Relaxed crystal structures

Ac2NiVO6 (C2/m), relaxed in r2SCAN+U:
{"group": "C2/m", "cell": {"a": 9.743, "b": 5.534, "c": 5.64, "beta": 125.22}, "sites": [["Ni", "2a", 0, 0, 0], ["Ac", "4i", 0.2501, 0, 0.7498], ["V", "2d", 0, 0.5, 0.5], ["O", "4i", 0.2559, 0, 0.206], ["O", "8j", 0.0253, 0.259, 0.2832]]}

V2MoO6 (P21/c), relaxed in r2SCAN+U:
{"group": "P2_1/n", "cell": {"a": 4.528, "b": 4.531, "c": 9.141, "beta": 89.6}, "sites": [["Mo", "2a", 0, 0, 0], ["V", "4e", 0.0046, 0.0108, 0.3354], ["O", "4e", 0.3073, 0.309, -0.0001], ["O", "4e", 0.295, 0.2901, 0.3279], ["O", "4e", 0.7027, 0.6961, 0.3309]]}

V2MoO6 (C2/m), relaxed in r2SCAN+U:
{"group": "C2/m", "cell": {"a": 8.809, "b": 6.403, "c": 7.096, "beta": 110.84}, "sites": [["V", "4i", 0.3363, 0, 0.8367], ["V", "4i", 0.3408, 0, 0.3364], ["Mo", "2a", 0, 0, 0], ["Mo", "2c", 0, 0, 0.5], ["O", "4g", 0, 0.3073, 0], ["O", "4i", 0.1081, 0, 0.3068], ["O", "4i", 0.2357, 0, 0.0334], ["O", "4i", 0.4305, 0, 0.6297], ["O", "8j", 0.1678, 0.2015, 0.6729]]}
